Relaxed structures: Pt(111) on HfSiO4(100) (zircon structure)

The metal film is strained to fit the substrate, and the learned potential PET-MAD placed it. DFT then relaxed the substrate's upper half and the film's two nearest planes, with the rest of the film rigid.

The substrate's slab alone (12 Hf, 48 O and 12 Si atoms), relaxed in r2SCAN+rVV10:
72
Lattice="5.9641 0 0 0 13.1332 0 0 0 28.7738" pbc="T T F"
O 2.48 1.641 5.5
O 3.483 4.925 5.5
O 2.48 8.208 5.5
O 3.483 11.491 5.5
O 4.838 0.458 6.553
Si 3.689 1.641 6.557
O 4.838 2.825 6.553
O 1.126 3.742 6.553
Si 2.274 4.925 6.557
O 1.126 6.108 6.553
O 4.838 7.025 6.553
Si 3.689 8.208 6.557
O 4.838 9.391 6.553
O 1.126 10.308 6.553
Si 2.274 11.491 6.557
O 1.126 12.674 6.553
Hf 0.808 1.641 6.723
Hf 5.156 4.925 6.723
Hf 0.808 8.208 6.723
Hf 5.156 11.491 6.723
O 2.705 1.641 7.901
O 3.259 4.925 7.901
O 2.705 8.208 7.901
O 3.259 11.492 7.901
O 0.346 1.642 8.747
O 5.618 4.925 8.747
O 0.346 8.208 8.747
O 5.618 11.492 8.747
O 4.144 0.427 9.956
Hf 2.237 1.642 9.956
Si 5.219 1.642 9.956
O 4.144 2.856 9.956
O 1.82 3.711 9.956
Si 0.746 4.925 9.956
Hf 3.728 4.925 9.956
O 1.82 6.139 9.956
O 4.144 6.994 9.956
Hf 2.237 8.208 9.956
Si 5.219 8.208 9.956
O 4.144 9.423 9.956
O 1.82 10.277 9.956
Si 0.746 11.492 9.956
Hf 3.728 11.492 9.956
O 1.82 12.706 9.956
O 0.347 1.642 11.165
O 5.617 4.925 11.165
O 0.347 8.208 11.165
O 5.617 11.492 11.165
O 2.705 1.642 12.011
O 3.259 4.925 12.011
O 2.705 8.208 12.011
O 3.259 11.492 12.011
Hf 0.808 1.642 13.189
Hf 5.156 4.925 13.189
Hf 0.808 8.208 13.189
Hf 5.156 11.492 13.189
O 4.838 0.459 13.359
Si 3.689 1.642 13.354
O 4.838 2.825 13.358
O 1.125 3.742 13.358
Si 2.274 4.925 13.354
O 1.126 6.108 13.358
O 4.838 7.025 13.359
Si 3.689 8.208 13.354
O 4.838 9.391 13.358
O 1.125 10.308 13.358
Si 2.274 11.492 13.354
O 1.126 12.675 13.358
O 2.48 1.642 14.411
O 3.483 4.925 14.411
O 2.48 8.208 14.411
O 3.483 11.491 14.411

The strained film alone (48 Pt atoms), relaxed in r2SCAN+rVV10:
48
Lattice="5.9641 0 0 0 13.1332 0 0 0 28.7738" pbc="T T F"
Pt 0.629 1.327 16.652
Pt 3.611 1.327 16.652
Pt 2.12 3.515 16.652
Pt 5.102 3.515 16.652
Pt 0.629 5.704 16.652
Pt 3.611 5.704 16.652
Pt 2.12 7.893 16.652
Pt 5.102 7.893 16.652
Pt 0.629 10.082 16.652
Pt 3.611 10.082 16.652
Pt 2.12 12.271 16.652
Pt 5.102 12.271 16.652
Pt 2.127 1.99 18.92
Pt 5.109 1.99 18.92
Pt 0.636 4.179 18.92
Pt 3.618 4.179 18.92
Pt 2.127 6.368 18.92
Pt 5.109 6.368 18.92
Pt 0.636 8.557 18.92
Pt 3.618 8.557 18.92
Pt 2.127 10.746 18.92
Pt 5.109 10.746 18.92
Pt 0.636 12.935 18.92
Pt 3.618 12.935 18.92
Pt 2.132 0.441 21.168
Pt 5.114 0.441 21.168
Pt 0.641 2.63 21.168
Pt 3.623 2.63 21.168
Pt 2.132 4.819 21.168
Pt 5.114 4.819 21.168
Pt 0.641 7.008 21.168
Pt 3.623 7.008 21.168
Pt 2.132 9.197 21.168
Pt 5.114 9.197 21.168
Pt 0.641 11.385 21.168
Pt 3.623 11.385 21.168
Pt 0.641 1.171 23.434
Pt 3.623 1.171 23.434
Pt 2.132 3.36 23.434
Pt 5.114 3.36 23.434
Pt 0.641 5.548 23.434
Pt 3.623 5.548 23.434
Pt 2.132 7.737 23.434
Pt 5.114 7.737 23.434
Pt 0.641 9.926 23.434
Pt 3.623 9.926 23.434
Pt 2.132 12.115 23.434
Pt 5.114 12.115 23.434
